Relaxed structures from a DFT study of Ga2O3 (C2/m); β-gallia-type structure, axes b < c < a, β = 104°, in shear on (100) along [010]

They can include metastable forms, forms that only their symmetry keeps from distorting, and reference structures, such as a clean host or a free molecule. Many lattices were held, and may come from another functional.

The crystal (Ga2O3), relaxed in r2SCAN with its shear strain held at 1.4% and its other strains free:
{"group": "P-1", "cell": {"a": 3.045, "b": 5.818, "c": 6.303, "alpha": 103.38, "beta": 103.16, "gamma": 90.13}, "sites": [["Ga", "2i", 0.0868, 0.795, 0.1813], ["Ga", "2i", 0.3426, 0.6855, 0.6828], ["O", "2i", 0.1612, 0.1093, 0.3291], ["O", "2i", 0.1745, 0.5632, 0.3466], ["O", "2i", 0.4958, 0.256, 0.9923]]}

The crystal (Ga2O3), relaxed in r2SCAN with its shear strain held at 3.5% and its other strains free:
{"group": "P-1", "cell": {"a": 3.042, "b": 5.819, "c": 6.278, "alpha": 103.4, "beta": 102.0, "gamma": 90.3}, "sites": [["Ga", "2i", 0.0815, 0.7949, 0.1815], ["Ga", "2i", 0.3447, 0.6855, 0.6829], ["O", "2i", 0.1561, 0.1092, 0.329], ["O", "2i", 0.1767, 0.5634, 0.3467], ["O", "2i", 0.4948, 0.256, 0.9924]]}

The crystal (Ga2O3), relaxed in r2SCAN with its shear strain held at 7% and its other strains free:
{"group": "P-1", "cell": {"a": 3.034, "b": 5.822, "c": 6.248, "alpha": 103.41, "beta": 100.02, "gamma": 90.52}, "sites": [["Ga", "2i", 0.0733, 0.7946, 0.1821], ["Ga", "2i", 0.349, 0.6858, 0.6833], ["O", "2i", 0.1473, 0.1088, 0.3286], ["O", "2i", 0.1806, 0.5638, 0.3471], ["O", "2i", 0.4925, 0.256, 0.9924]]}

The crystal (Ga2O3), relaxed in r2SCAN with its shear strain held at 10.5% and its other strains free:
{"group": "P-1", "cell": {"a": 3.022, "b": 5.824, "c": 6.236, "alpha": 103.39, "beta": 97.98, "gamma": 90.75}, "sites": [["Ga", "2i", 0.0658, 0.7938, 0.1827], ["Ga", "2i", 0.3536, 0.6862, 0.6839], ["O", "2i", 0.138, 0.1082, 0.3279], ["O", "2i", 0.1849, 0.5645, 0.3478], ["O", "2i", 0.4893, 0.2559, 0.9926]]}

The crystal (Ga2O3), relaxed in r2SCAN with its shear strain held at 14% and its other strains free:
{"group": "P-1", "cell": {"a": 3.006, "b": 5.821, "c": 6.247, "alpha": 103.28, "beta": 95.93, "gamma": 90.9}, "sites": [["Ga", "2i", 0.0595, 0.7925, 0.1828], ["Ga", "2i", 0.3594, 0.6867, 0.6846], ["O", "2i", 0.1275, 0.107, 0.3265], ["O", "2i", 0.1896, 0.5659, 0.3488], ["O", "2i", 0.4849, 0.2561, 0.9932]]}

The crystal (Ga2O3), relaxed in r2SCAN with its shear strain held at 12.25% and its other strains free:
{"group": "P-1", "cell": {"a": 3.014, "b": 5.823, "c": 6.24, "alpha": 103.33, "beta": 96.96, "gamma": 90.82}, "sites": [["Ga", "2i", 0.0627, 0.7932, 0.1828], ["Ga", "2i", 0.3566, 0.6865, 0.6842], ["O", "2i", 0.1327, 0.1076, 0.3272], ["O", "2i", 0.1873, 0.5652, 0.3483], ["O", "2i", 0.4871, 0.256, 0.9929]]}

The crystal (Ga2O3), relaxed in r2SCAN with its shear strain held at 15.75% and its other strains free:
{"group": "P-1", "cell": {"a": 2.998, "b": 5.817, "c": 6.266, "alpha": 103.12, "beta": 94.95, "gamma": 90.75}, "sites": [["Ga", "2i", 0.0587, 0.7916, 0.1822], ["Ga", "2i", 0.3657, 0.6874, 0.6852], ["O", "2i", 0.1201, 0.106, 0.3247], ["O", "2i", 0.1934, 0.5674, 0.3501], ["O", "2i", 0.48, 0.2565, 0.9937]]}

The crystal (Ga2O3), relaxed in PBEsol with its shear strain held at 1.4% and its other strains free:
{"group": "P-1", "cell": {"a": 3.051, "b": 5.817, "c": 6.312, "alpha": 103.3, "beta": 103.17, "gamma": 90.14}, "sites": [["Ga", "2i", 0.0868, 0.7953, 0.181], ["Ga", "2i", 0.3423, 0.6856, 0.6824], ["O", "2i", 0.1622, 0.1094, 0.331], ["O", "2i", 0.1743, 0.5626, 0.3464], ["O", "2i", 0.4957, 0.2559, 0.9926]]}

The crystal (Ga2O3), relaxed in PBEsol with its shear strain held at 3.5% and its other strains free:
{"group": "P-1", "cell": {"a": 3.048, "b": 5.817, "c": 6.286, "alpha": 103.32, "beta": 102.0, "gamma": 90.33}, "sites": [["Ga", "2i", 0.0815, 0.7952, 0.1812], ["Ga", "2i", 0.3444, 0.6856, 0.6825], ["O", "2i", 0.1571, 0.1094, 0.331], ["O", "2i", 0.1763, 0.5627, 0.3465], ["O", "2i", 0.4947, 0.2559, 0.9926]]}

The crystal (Ga2O3), relaxed in PBEsol with its shear strain held at 7% and its other strains free:
{"group": "P-1", "cell": {"a": 3.041, "b": 5.821, "c": 6.257, "alpha": 103.33, "beta": 100.01, "gamma": 90.58}, "sites": [["Ga", "2i", 0.0735, 0.7948, 0.1818], ["Ga", "2i", 0.3485, 0.6858, 0.683], ["O", "2i", 0.1482, 0.1091, 0.3306], ["O", "2i", 0.18, 0.5632, 0.347], ["O", "2i", 0.4921, 0.2558, 0.9926]]}

The crystal (Ga2O3), relaxed in PBEsol with its shear strain held at 10.5% and its other strains free:
{"group": "P-1", "cell": {"a": 3.028, "b": 5.823, "c": 6.244, "alpha": 103.3, "beta": 97.98, "gamma": 90.81}, "sites": [["Ga", "2i", 0.0668, 0.7942, 0.1824], ["Ga", "2i", 0.353, 0.6861, 0.6837], ["O", "2i", 0.1389, 0.1085, 0.3297], ["O", "2i", 0.184, 0.564, 0.3478], ["O", "2i", 0.4883, 0.2558, 0.9928]]}

The crystal (Ga2O3), relaxed in PBEsol with its shear strain held at 14% and its other strains free:
{"group": "P-1", "cell": {"a": 3.011, "b": 5.822, "c": 6.256, "alpha": 103.22, "beta": 95.9, "gamma": 91.03}, "sites": [["Ga", "2i", 0.0606, 0.7931, 0.1828], ["Ga", "2i", 0.3581, 0.6865, 0.6846], ["O", "2i", 0.1287, 0.1076, 0.3285], ["O", "2i", 0.1882, 0.5654, 0.3488], ["O", "2i", 0.4837, 0.2558, 0.9933]]}

The crystal (Ga2O3), relaxed in PBEsol with its shear strain held at 12.25% and its other strains free:
{"group": "P-1", "cell": {"a": 3.02, "b": 5.822, "c": 6.249, "alpha": 103.26, "beta": 96.94, "gamma": 90.92}, "sites": [["Ga", "2i", 0.0637, 0.7936, 0.1825], ["Ga", "2i", 0.3555, 0.6863, 0.6841], ["O", "2i", 0.1337, 0.108, 0.3291], ["O", "2i", 0.186, 0.5646, 0.3482], ["O", "2i", 0.486, 0.2558, 0.993]]}

The crystal (Ga2O3), relaxed in PBEsol with its shear strain held at 15.75% and its other strains free:
{"group": "P-1", "cell": {"a": 3.002, "b": 5.819, "c": 6.274, "alpha": 103.09, "beta": 94.9, "gamma": 90.97}, "sites": [["Ga", "2i", 0.0595, 0.7922, 0.1824], ["Ga", "2i", 0.3632, 0.687, 0.6853], ["O", "2i", 0.122, 0.1066, 0.327], ["O", "2i", 0.191, 0.5663, 0.3496], ["O", "2i", 0.4792, 0.2561, 0.9936]]}

The crystal (Ga2O3), relaxed in PBEsol with its shear strain held at 16.63% and its other strains free:
{"group": "P-1", "cell": {"a": 2.998, "b": 5.815, "c": 6.289, "alpha": 102.97, "beta": 94.43, "gamma": 90.8}, "sites": [["Ga", "2i", 0.0601, 0.7916, 0.1818], ["Ga", "2i", 0.3673, 0.6875, 0.6856], ["O", "2i", 0.1179, 0.106, 0.3257], ["O", "2i", 0.1931, 0.5673, 0.3505], ["O", "2i", 0.4758, 0.2565, 0.994]]}

The crystal (Ga2O3), relaxed in PBEsol with its shear strain held at 17.06% and its other strains free:
{"group": "P-1", "cell": {"a": 2.997, "b": 5.814, "c": 6.292, "alpha": 102.93, "beta": 94.2, "gamma": 90.76}, "sites": [["Ga", "2i", 0.0598, 0.7912, 0.1816], ["Ga", "2i", 0.3688, 0.6878, 0.6856], ["O", "2i", 0.1162, 0.1057, 0.3253], ["O", "2i", 0.1942, 0.5677, 0.3508], ["O", "2i", 0.4746, 0.2566, 0.9941]]}

The crystal (Ga2O3), relaxed in RPBE with its shear strain held at 1.4% and its other strains free:
{"group": "P-1", "cell": {"a": 3.11, "b": 5.931, "c": 6.472, "alpha": 103.29, "beta": 103.12, "gamma": 90.03}, "sites": [["Ga", "2i", 0.0865, 0.7947, 0.1791], ["Ga", "2i", 0.3437, 0.6857, 0.6834], ["O", "2i", 0.1587, 0.1092, 0.325], ["O", "2i", 0.1754, 0.5654, 0.348], ["O", "2i", 0.4948, 0.257, 0.9916]]}

The crystal (Ga2O3), relaxed in RPBE with its shear strain held at 3.5% and its other strains free:
{"group": "P-1", "cell": {"a": 3.108, "b": 5.932, "c": 6.448, "alpha": 103.32, "beta": 101.99, "gamma": 90.02}, "sites": [["Ga", "2i", 0.0831, 0.7946, 0.1792], ["Ga", "2i", 0.3474, 0.6858, 0.6835], ["O", "2i", 0.153, 0.1091, 0.3248], ["O", "2i", 0.178, 0.5656, 0.3482], ["O", "2i", 0.4921, 0.257, 0.9916]]}

The crystal (Ga2O3), relaxed in RPBE with its shear strain held at 7% and its other strains free:
{"group": "P-1", "cell": {"a": 3.102, "b": 5.933, "c": 6.424, "alpha": 76.7, "beta": 79.92, "gamma": 89.91}, "sites": [["Ga", "2i", 0.0777, 0.7941, 0.8206], ["Ga", "2i", 0.355, 0.6863, 0.316], ["O", "2i", 0.1425, 0.1086, 0.676], ["O", "2i", 0.1829, 0.5663, 0.6511], ["O", "2i", 0.4871, 0.257, 0.0084]]}

The crystal (Ga2O3), relaxed in RPBE with its shear strain held at 5.25% and its other strains free:
{"group": "P-1", "cell": {"a": 3.106, "b": 5.932, "c": 6.434, "alpha": 76.68, "beta": 78.96, "gamma": 89.98}, "sites": [["Ga", "2i", 0.0803, 0.7944, 0.8208], ["Ga", "2i", 0.351, 0.686, 0.3163], ["O", "2i", 0.1479, 0.1089, 0.6756], ["O", "2i", 0.1803, 0.5659, 0.6515], ["O", "2i", 0.4897, 0.257, 0.0084]]}

The crystal (Ga2O3), relaxed in RPBE with its shear strain held at 6.12% and its other strains free:
{"group": "P-1", "cell": {"a": 3.104, "b": 5.932, "c": 6.429, "alpha": 76.69, "beta": 79.44, "gamma": 89.95}, "sites": [["Ga", "2i", 0.0789, 0.7943, 0.8208], ["Ga", "2i", 0.3529, 0.6861, 0.3162], ["O", "2i", 0.1452, 0.1087, 0.6758], ["O", "2i", 0.1816, 0.5661, 0.6513], ["O", "2i", 0.4885, 0.257, 0.0084]]}

The crystal (Ga2O3), relaxed in RPBE with its shear strain held at 8.75% and its other strains free:
{"group": "P-1", "cell": {"a": 3.098, "b": 5.931, "c": 6.422, "alpha": 76.76, "beta": 80.86, "gamma": 89.72}, "sites": [["Ga", "2i", 0.076, 0.7936, 0.8209], ["Ga", "2i", 0.3599, 0.6869, 0.3159], ["O", "2i", 0.1366, 0.108, 0.6769], ["O", "2i", 0.1862, 0.5672, 0.6504], ["O", "2i", 0.4836, 0.257, 0.0082]]}

The crystal (Ga2O3), relaxed in RPBE with its shear strain held at 9.19% and its other strains free:
{"group": "P-1", "cell": {"a": 3.1, "b": 5.934, "c": 6.42, "alpha": 76.77, "beta": 81.01, "gamma": 89.41}, "sites": [["Ga", "2i", 0.0769, 0.7931, 0.8214], ["Ga", "2i", 0.3644, 0.688, 0.3161], ["O", "2i", 0.1336, 0.1076, 0.6778], ["O", "2i", 0.1892, 0.5683, 0.6494], ["O", "2i", 0.4812, 0.2572, 0.008]]}
